Relaxed point defects in MnO (Fm-3m)

Each is one defect in a periodic cell, named by the atoms that it adds and removes. Nearby atoms may have rearranged, and its site needn't be the most stable one. Unless it was free, the lattice is the bulk crystal's, which may come from another functional.

One O vacancy (Mn50O49), relaxed in r2SCAN+U:
99
Lattice="-6.6477 -6.6477 -4.5311 -6.6477 4.5311 6.6477 -4.5311 6.6477 -6.6477" pbc="T T T"
O -11.167 0.012 -8.957
Mn -8.94 0.045 -8.946
Mn -11.133 2.239 -8.946
Mn -8.94 2.239 -6.752
Mn -8.915 -2.205 -6.738
Mn -11.149 0.03 -6.738
O -8.929 0.012 -6.72
Mn -6.709 -0.002 -6.706
O -6.732 2.221 -6.702
Mn -13.384 2.265 -6.739
O -11.167 2.25 -6.72
O -8.959 4.448 -6.702
Mn -6.736 4.444 -6.679
Mn -11.181 4.47 -6.706
Mn -4.533 6.646 -6.646
Mn -8.882 -4.412 -4.526
O -6.653 -4.427 -4.507
O -8.897 -2.193 -4.514
Mn -6.677 -2.204 -4.503
O -11.136 0.043 -4.514
Mn -8.915 0.031 -4.502
O -6.693 0.015 -4.486
Mn -4.471 -0.001 -4.47
O -8.931 2.249 -4.505
Mn -6.713 2.236 -4.474
O -4.488 2.221 -4.457
Mn -15.592 2.298 -4.526
O -13.373 2.283 -4.514
Mn -11.149 2.264 -4.502
O -15.607 4.526 -4.507
Mn -13.384 4.502 -4.503
O -11.165 4.487 -4.486
Mn -8.944 4.467 -4.474
O -6.725 4.455 -4.459
O -8.958 6.692 -4.457
Mn -4.501 4.442 -4.44
Mn -6.737 6.679 -4.441
O -8.851 -4.398 -2.309
Mn -4.445 -2.25 -2.263
O -11.103 -2.161 -2.308
Mn -8.882 -2.181 -2.295
O -6.653 -2.2 -2.281
O -8.899 0.044 -2.28
Mn -6.674 0.028 -2.266
O -4.456 -0.002 -2.252
O -13.341 0.076 -2.308
Mn -11.12 0.06 -2.292
O -6.693 2.249 -2.252
O -15.578 2.328 -2.309
Mn -13.361 2.297 -2.295
O -11.136 2.281 -2.28
Mn -8.914 2.265 -2.269
O -13.38 4.526 -2.281
Mn -11.152 4.505 -2.266
O -8.931 4.487 -2.252
Mn -13.428 6.734 -2.262
O -11.182 6.724 -2.252
Mn -2.238 -0.001 -2.237
Mn -4.472 2.233 -2.236
O -2.251 2.221 -2.22
Mn -6.708 4.472 -2.236
O -4.489 4.455 -2.22
Mn -8.947 6.707 -2.236
O -6.725 6.691 -2.22
O -8.958 8.929 -2.22
O -8.87 -2.161 -0.075
Mn -11.09 -2.142 -0.087
Mn -13.322 0.089 -0.088
O -11.104 0.076 -0.057
Mn -8.886 0.06 -0.059
O -13.341 2.31 -0.075
Mn -11.119 2.294 -0.059
O -6.662 0.043 -0.046
Mn -4.442 0.028 -0.034
O -2.222 0.015 -0.015
O -4.455 2.248 -0.015
O -8.898 2.282 -0.047
Mn -6.678 2.265 -0.03
O -11.137 4.518 -0.047
Mn -8.914 4.501 -0.03
O -6.693 4.486 -0.015
Mn -4.472 4.471 0
Mn -11.152 6.737 -0.034
O -8.931 6.724 -0.015
Mn -6.708 6.708 0
O -11.165 8.958 -0.015
Mn -11.093 0.086 2.191
O -8.867 0.075 2.16
Mn -6.649 0.06 2.177
O -11.104 2.312 2.16
Mn -8.885 2.295 2.176
O -6.661 2.281 2.19
Mn -4.439 2.265 2.206
O -8.898 4.518 2.19
Mn -6.678 4.501 2.207
Mn -8.914 6.741 2.206
O -8.867 2.312 4.396
Mn -6.649 2.294 4.411
O -6.662 4.518 4.429
